Relaxed structures: Fm-3m Au(100) on Ibam SiSe2(110)

4 cells of Au(100) on 1 of SiSe2(110), with [01-1] along [001]; the film is strained by +0.6% and −2.3% in the plane and +1.3% along its normal. The learned potential PET-MAD placed the film on the substrate, for up to three pairs of terminations. DFT then relaxed up to 6 Å on each side of the interface, with the rest of the substrate held and the rest of the film rigid, and the same atoms of each slab alone.

The slab of Ibam SiSe2(110) alone (16 Se and 8 Si atoms), relaxed in r2SCAN+rVV10:
24
Lattice="5.8508 0 0 -2.9254 5.68 0 0 0 32" pbc="T T F"
Se -0.018 3.573 6.609
Se 2.906 5.561 7.949
Si -1.481 3.853 8.332
Si 1.444 3.853 8.333
Se 2.905 2.138 8.685
Se -0.018 4.134 10.06
Se 0 0.337 11.73
Se 2.925 2.368 12.995
Si 1.463 0.674 13.451
Si 4.388 0.674 13.451
Se 0 4.661 13.907
Se 0 1.011 15.172
Se 2.925 2.84 16.828
Se 0 4.871 18.094
Si -1.463 3.177 18.55
Si 1.463 3.177 18.55
Se 0 1.484 19.006
Se 2.925 3.514 20.271
Se 0.047 5.388 21.931
Se 0.048 1.708 23.294
Si -1.412 5.677 23.663
Si 1.508 5.676 23.662
Se 2.973 3.973 24.066
Se 2.974 0.281 25.385

The strained slab of Fm-3m Au(100) alone (24 Au atoms), relaxed in r2SCAN+rVV10:
24
Lattice="5.8508 0 0 -2.9254 5.68 0 0 0 24" pbc="T T F"
Au 0.035 1.787 6.853
Au 2.96 1.787 6.853
Au 0.035 4.627 6.853
Au 2.96 4.627 6.853
Au 1.495 0.367 8.898
Au 4.42 0.367 8.898
Au -1.431 3.207 8.898
Au 1.494 3.207 8.898
Au 0.028 1.788 10.97
Au 2.954 1.789 10.97
Au 0.028 4.628 10.97
Au 2.954 4.628 10.969
Au 1.488 0.369 13.043
Au 4.414 0.369 13.043
Au -1.437 3.209 13.043
Au 1.488 3.209 13.043
Au 0.023 1.782 15.14
Au 2.948 1.782 15.14
Au 0.022 4.622 15.14
Au 2.948 4.622 15.14
Au 1.486 0.363 17.213
Au 4.412 0.363 17.213
Au -1.439 3.203 17.213
Au 1.487 3.203 17.213
